Relaxed crystal structures

WRh3As5 (P-6m2), relaxed in r2SCAN+rVV10:
{"group": "P-6m2", "cell": {"a": 3.782, "c": 13.107}, "sites": [["W", "1a", 0, 0, 0], ["Rh", "1d", "1/3", "2/3", 0.5], ["Rh", "2g", 0, 0, 0.2171], ["As", "1f", "2/3", "1/3", 0.5], ["As", "2h", "1/3", "2/3", 0.3073], ["As", "2i", "2/3", "1/3", 0.1113]]}

WRh3As5 (C2/m), relaxed in r2SCAN+rVV10:
{"group": "C2/m", "cell": {"a": 22.568, "b": 3.491, "c": 8.291, "beta": 109.87}, "sites": [["W", "4i", 0.7902, 0, 0.4374], ["Rh", "4i", 0.4067, 0, 0.1985], ["Rh", "4i", 0.0886, 0, 0.2789], ["Rh", "4i", 0.71, 0, 0.0785], ["As", "4i", 0.5099, 0, 0.1628], ["As", "4i", 0.9059, 0, 0.4157], ["As", "4i", 0.3279, 0, 0.6721], ["As", "4i", 0.1216, 0, 0.0202], ["As", "4i", 0.7017, 0, 0.7792]]}

WRh3As5 (P-4c2), relaxed in r2SCAN+rVV10:
{"group": "P-4c2", "cell": {"a": 5.733, "c": 18.319}, "sites": [["W", "4h", 0.5, 0.5, 0.1335], ["Rh", "2c", 0, 0, 0], ["Rh", "2a", 0, 0, 0.25], ["Rh", "4i", 0, 0.5, 0.9414], ["Rh", "4i", 0, 0.5, 0.1677], ["As", "4e", 0.3184, 0.3184, 0.25], ["As", "8j", 0.2012, 0.341, 0.0514], ["As", "8j", 0.1547, 0.2375, 0.8497]]}

WRh3As5 (P21/c), relaxed in r2SCAN+rVV10:
{"group": "P2_1/c", "cell": {"a": 6.928, "b": 6.188, "c": 27.519, "beta": 89.93}, "sites": [["W", "4e", 0.3761, 0.6854, 0.0032], ["W", "4e", 0.8738, 0.6874, 0.0026], ["Rh", "4e", 0.3706, 0.7851, 0.1117], ["Rh", "4e", 0.878, 0.7855, 0.115], ["Rh", "4e", 0.1118, 0.1977, 0.1048], ["Rh", "4e", 0.6387, 0.2035, 0.1039], ["Rh", "4e", 0.1455, 0.2817, 0.2068], ["Rh", "4e", 0.6033, 0.2805, 0.2045], ["As", "4e", 0.3759, 0.0669, 0.0424], ["As", "4e", 0.8739, 0.0653, 0.0407], ["As", "4e", 0.1204, 0.5764, 0.0657], ["As", "4e", 0.6286, 0.5803, 0.066], ["As", "4e", 0.3721, 0.4135, 0.1433], ["As", "4e", 0.8769, 0.419, 0.152], ["As", "4e", 0.1297, 0.9105, 0.1703], ["As", "4e", 0.6185, 0.912, 0.1675], ["As", "4e", 0.1293, 0.6527, 0.2427], ["As", "4e", 0.621, 0.647, 0.2362]]}

WRh3As5 (Pnma), relaxed in r2SCAN+rVV10:
{"group": "Pnma", "cell": {"a": 27.655, "b": 3.471, "c": 6.159}, "sites": [["W", "4c", 0.1017, 0.25, 0.2018], ["Rh", "4c", 0.2062, 0.25, 0.3031], ["Rh", "4c", 0.3895, 0.25, 0.3126], ["Rh", "4c", 0.4956, 0.25, 0.1991], ["As", "4c", 0.064, 0.25, 0.5804], ["As", "4c", 0.1685, 0.25, 0.9262], ["As", "4c", 0.241, 0.25, 0.6671], ["As", "4c", 0.3539, 0.25, 0.9427], ["As", "4c", 0.4589, 0.25, 0.5811]]}

WRh3As5 (P21), relaxed in r2SCAN+rVV10:
{"group": "P2_1", "cell": {"a": 6.899, "b": 6.191, "c": 27.567, "beta": 89.78}, "sites": [["W", "2a", 0.8733, 0.3124, 0.1558], ["W", "2a", 0.3718, 0.314, 0.1562], ["W", "2a", 0.123, 0.6866, 0.1622], ["W", "2a", 0.6218, 0.6877, 0.1611], ["Rh", "2a", 0.8742, 0.2082, 0.049], ["Rh", "2a", 0.3742, 0.2079, 0.0492], ["Rh", "2a", 0.1245, 0.7977, 0.0523], ["Rh", "2a", 0.624, 0.7972, 0.0524], ["Rh", "2a", 0.1157, 0.7848, 0.2702], ["Rh", "2a", 0.6259, 0.7848, 0.2747], ["Rh", "2a", 0.8561, 0.1965, 0.2639], ["Rh", "2a", 0.3879, 0.2041, 0.2626], ["Rh", "2a", 0.8964, 0.2813, 0.3663], ["Rh", "2a", 0.3449, 0.2809, 0.363], ["Rh", "2a", 0.1514, 0.7833, 0.4573], ["Rh", "2a", 0.595, 0.7812, 0.4518], ["As", "2a", 0.8749, 0.5826, 0.0096], ["As", "2a", 0.3749, 0.5823, 0.0095], ["As", "2a", 0.1237, 0.4227, 0.0931], ["As", "2a", 0.6233, 0.4226, 0.0927], ["As", "2a", 0.8749, 0.9318, 0.1171], ["As", "2a", 0.3714, 0.9331, 0.1173], ["As", "2a", 0.1214, 0.0674, 0.2013], ["As", "2a", 0.6228, 0.064, 0.1995], ["As", "2a", 0.8662, 0.5751, 0.2243], ["As", "2a", 0.3764, 0.5808, 0.225], ["As", "2a", 0.1174, 0.4131, 0.3017], ["As", "2a", 0.6241, 0.4188, 0.3118], ["As", "2a", 0.878, 0.9111, 0.3296], ["As", "2a", 0.3622, 0.9135, 0.3259], ["As", "2a", 0.8818, 0.655, 0.4023], ["As", "2a", 0.3631, 0.6476, 0.394], ["As", "2a", 0.1285, 0.1519, 0.4253], ["As", "2a", 0.6147, 0.152, 0.4153], ["As", "2a", 0.1355, 0.4093, 0.4935], ["As", "2a", 0.6165, 0.4117, 0.4831]]}

WRh3As5 (P21/m), relaxed in r2SCAN+rVV10:
{"group": "P2_1/m", "cell": {"a": 6.113, "b": 3.38, "c": 58.51, "beta": 90.31}, "sites": [["W", "2e", 0.1135, 0.25, 0.4603], ["W", "2e", 0.6285, 0.25, 0.4618], ["W", "2e", 0.3711, 0.75, 0.4862], ["W", "2e", 0.8743, 0.75, 0.4867], ["Rh", "2e", 0.6972, 0.75, 0.0002], ["Rh", "2e", 0.8045, 0.75, 0.0507], ["Rh", "2e", 0.1975, 0.25, 0.0495], ["Rh", "2e", 0.7035, 0.75, 0.1024], ["Rh", "2e", 0.3082, 0.25, 0.0987], ["Rh", "2e", 0.2163, 0.25, 0.1465], ["Rh", "2e", 0.7193, 0.75, 0.1898], ["Rh", "2e", 0.2211, 0.25, 0.2336], ["Rh", "2e", 0.7232, 0.75, 0.2773], ["Rh", "2e", 0.2249, 0.25, 0.321], ["Rh", "2e", 0.7277, 0.75, 0.3643], ["Rh", "2e", 0.2252, 0.25, 0.4081], ["As", "2e", 0.0772, 0.75, 0.0199], ["As", "2e", 0.5791, 0.25, 0.0302], ["As", "2e", 0.429, 0.75, 0.0699], ["As", "2e", 0.9277, 0.25, 0.0802], ["As", "2e", 0.0749, 0.75, 0.1192], ["As", "2e", 0.5891, 0.25, 0.1304], ["As", "2e", 0.8525, 0.25, 0.1632], ["As", "2e", 0.3477, 0.75, 0.174], ["As", "2e", 0.0899, 0.75, 0.2061], ["As", "2e", 0.5908, 0.25, 0.2177], ["As", "2e", 0.8521, 0.25, 0.2496], ["As", "2e", 0.3521, 0.75, 0.2613], ["As", "2e", 0.0944, 0.75, 0.2933], ["As", "2e", 0.5939, 0.25, 0.3048], ["As", "2e", 0.8548, 0.25, 0.3367], ["As", "2e", 0.3575, 0.75, 0.3486], ["As", "2e", 0.1023, 0.75, 0.3812], ["As", "2e", 0.5917, 0.25, 0.3911], ["As", "2e", 0.8462, 0.25, 0.424], ["As", "2e", 0.3727, 0.75, 0.4392]]}

WRh3As5 (P21/m), relaxed in r2SCAN+rVV10:
{"group": "P2_1/m", "cell": {"a": 6.132, "b": 3.326, "c": 60.107, "beta": 90.3}, "sites": [["W", "2e", 0.373, 0.75, 0.4608], ["W", "2e", 0.8693, 0.75, 0.4618], ["W", "2e", 0.1249, 0.25, 0.4866], ["W", "2e", 0.6233, 0.25, 0.4873], ["Rh", "2e", 0.6968, 0.75, 0.0024], ["Rh", "2e", 0.2125, 0.25, 0.0454], ["Rh", "2e", 0.7145, 0.75, 0.0878], ["Rh", "2e", 0.2163, 0.25, 0.1307], ["Rh", "2e", 0.7187, 0.75, 0.1736], ["Rh", "2e", 0.2207, 0.25, 0.2165], ["Rh", "2e", 0.723, 0.75, 0.2593], ["Rh", "2e", 0.2254, 0.25, 0.3023], ["Rh", "2e", 0.7275, 0.75, 0.3449], ["Rh", "2e", 0.2259, 0.25, 0.3873], ["Rh", "2e", 0.0934, 0.25, 0.4382], ["Rh", "2e", 0.6516, 0.25, 0.4379], ["As", "2e", 0.0684, 0.75, 0.0185], ["As", "2e", 0.5818, 0.25, 0.0299], ["As", "2e", 0.8469, 0.25, 0.0614], ["As", "2e", 0.3435, 0.75, 0.0724], ["As", "2e", 0.0845, 0.75, 0.1036], ["As", "2e", 0.586, 0.25, 0.1153], ["As", "2e", 0.8479, 0.25, 0.1464], ["As", "2e", 0.3478, 0.75, 0.1581], ["As", "2e", 0.0891, 0.75, 0.1892], ["As", "2e", 0.5899, 0.25, 0.201], ["As", "2e", 0.8517, 0.25, 0.232], ["As", "2e", 0.3524, 0.75, 0.2438], ["As", "2e", 0.0937, 0.75, 0.2749], ["As", "2e", 0.5941, 0.25, 0.2867], ["As", "2e", 0.856, 0.25, 0.3177], ["As", "2e", 0.3566, 0.75, 0.3296], ["As", "2e", 0.0993, 0.75, 0.3611], ["As", "2e", 0.5932, 0.25, 0.3718], ["As", "2e", 0.8559, 0.25, 0.4028], ["As", "2e", 0.3613, 0.75, 0.4178]]}

WRh3As5 (P21/c), relaxed in r2SCAN+rVV10:
{"group": "P2_1/c", "cell": {"a": 6.859, "b": 6.17, "c": 27.966, "beta": 90.07}, "sites": [["W", "4e", 0.3772, 0.682, 0.0029], ["W", "4e", 0.8715, 0.6869, 0.0048], ["Rh", "4e", 0.1441, 0.2218, 0.1003], ["Rh", "4e", 0.605, 0.2204, 0.1009], ["Rh", "4e", 0.1129, 0.1319, 0.2002], ["Rh", "4e", 0.6376, 0.1349, 0.2019], ["Rh", "4e", 0.379, 0.7357, 0.1956], ["Rh", "4e", 0.8722, 0.7351, 0.1913], ["As", "4e", 0.3725, 0.0618, 0.0397], ["As", "4e", 0.8763, 0.0712, 0.0443], ["As", "4e", 0.1274, 0.593, 0.065], ["As", "4e", 0.622, 0.595, 0.0667], ["As", "4e", 0.1301, 0.8541, 0.1377], ["As", "4e", 0.6198, 0.8585, 0.1377], ["As", "4e", 0.3753, 0.3602, 0.1604], ["As", "4e", 0.8747, 0.3617, 0.1524], ["As", "4e", 0.1195, 0.5041, 0.2387], ["As", "4e", 0.63, 0.5109, 0.2403]]}

WRh3As5 (Pm), relaxed in r2SCAN+rVV10:
{"group": "Pm", "cell": {"a": 6.134, "b": 3.366, "c": 58.378, "beta": 89.26}, "sites": [["W", "1a", 0.065, 0, 0.4601], ["W", "1a", 0.5658, 0, 0.4606], ["W", "1b", 0.3128, 0.5, 0.4867], ["W", "1b", 0.8108, 0.5, 0.4866], ["W", "1a", 0.0609, 0, 0.5132], ["W", "1a", 0.5584, 0, 0.5131], ["W", "1b", 0.8065, 0.5, 0.5397], ["W", "1b", 0.3056, 0.5, 0.5392], ["Rh", "1a", 0.1884, 0, 0.4064], ["Rh", "1b", 0.5961, 0.5, 0.4094], ["Rh", "1a", 0.0929, 0, 0.3573], ["Rh", "1b", 0.6941, 0.5, 0.3534], ["Rh", "1a", 0.1898, 0, 0.3094], ["Rh", "1b", 0.6943, 0.5, 0.2661], ["Rh", "1a", 0.2005, 0, 0.2221], ["Rh", "1b", 0.706, 0.5, 0.1782], ["Rh", "1a", 0.2115, 0, 0.1344], ["Rh", "1b", 0.7168, 0.5, 0.0905], ["Rh", "1a", 0.2221, 0, 0.0467], ["Rh", "1b", 0.7275, 0.5, 0.0028], ["Rh", "1a", 0.233, 0, 0.959], ["Rh", "1b", 0.7386, 0.5, 0.9151], ["Rh", "1a", 0.2437, 0, 0.8713], ["Rh", "1b", 0.7491, 0.5, 0.8274], ["Rh", "1a", 0.254, 0, 0.7834], ["Rh", "1b", 0.7602, 0.5, 0.7401], ["Rh", "1b", 0.6717, 0.5, 0.692], ["Rh", "1a", 0.2755, 0, 0.6958], ["Rh", "1b", 0.785, 0.5, 0.6435], ["Rh", "1a", 0.1794, 0, 0.6444], ["Rh", "1b", 0.6823, 0.5, 0.5939], ["Rh", "1a", 0.2754, 0, 0.5902], ["As", "1b", 0.3025, 0.5, 0.4388], ["As", "1a", 0.8211, 0, 0.426], ["As", "1b", 0.9638, 0.5, 0.3863], ["As", "1a", 0.4757, 0, 0.3774], ["As", "1b", 0.3283, 0.5, 0.3374], ["As", "1a", 0.8146, 0, 0.3257], ["As", "1b", 0.0631, 0.5, 0.282], ["As", "1a", 0.5569, 0, 0.2928], ["As", "1a", 0.8284, 0, 0.2379], ["As", "1b", 0.3267, 0.5, 0.2498], ["As", "1b", 0.0742, 0.5, 0.1942], ["As", "1a", 0.5721, 0, 0.206], ["As", "1a", 0.8394, 0, 0.1504], ["As", "1b", 0.3381, 0.5, 0.1623], ["As", "1b", 0.0848, 0.5, 0.1065], ["As", "1a", 0.5834, 0, 0.1184], ["As", "1a", 0.8502, 0, 0.0627], ["As", "1b", 0.3487, 0.5, 0.0746], ["As", "1b", 0.0956, 0.5, 0.0188], ["As", "1a", 0.5941, 0, 0.0307], ["As", "1a", 0.861, 0, 0.9749], ["As", "1b", 0.3596, 0.5, 0.9868], ["As", "1b", 0.1064, 0.5, 0.9311], ["As", "1a", 0.605, 0, 0.943], ["As", "1a", 0.872, 0, 0.8873], ["As", "1b", 0.3704, 0.5, 0.8991], ["As", "1b", 0.1166, 0.5, 0.8435], ["As", "1a", 0.616, 0, 0.8553], ["As", "1a", 0.8825, 0, 0.7997], ["As", "1b", 0.3808, 0.5, 0.8116], ["As", "1b", 0.1229, 0.5, 0.7567], ["As", "1a", 0.6264, 0, 0.7676], ["As", "1b", 0.3894, 0.5, 0.7239], ["As", "1a", 0.903, 0, 0.7125], ["As", "1b", 0.0533, 0.5, 0.6737], ["As", "1a", 0.5492, 0, 0.6629], ["As", "1b", 0.3943, 0.5, 0.6223], ["As", "1a", 0.9059, 0, 0.6135], ["As", "1b", 0.0494, 0.5, 0.5737], ["As", "1a", 0.5696, 0, 0.5609]]}

WAs (Pnma), relaxed in r2SCAN+rVV10:
{"group": "Pnma", "cell": {"a": 6.089, "b": 3.379, "c": 6.287}, "sites": [["W", "4c", 0.0168, 0.25, 0.1785], ["As", "4c", 0.186, 0.25, 0.5698]]}

WRh3As5 (C2/m), relaxed in r2SCAN+rVV10:
{"group": "C2/m", "cell": {"a": 22.776, "b": 3.486, "c": 8.076, "beta": 111.05}, "sites": [["W", "4i", 0.2172, 0, 0.0794], ["Rh", "4i", 0.092, 0, 0.7937], ["Rh", "4i", 0.289, 0, 0.435], ["Rh", "4i", 0.4132, 0, 0.7093], ["As", "4i", 0.0095, 0, 0.164], ["As", "4i", 0.1729, 0, 0.3365], ["As", "4i", 0.1926, 0, 0.7492], ["As", "4i", 0.3748, 0, 0.9682], ["As", "4i", 0.4422, 0, 0.4416]]}
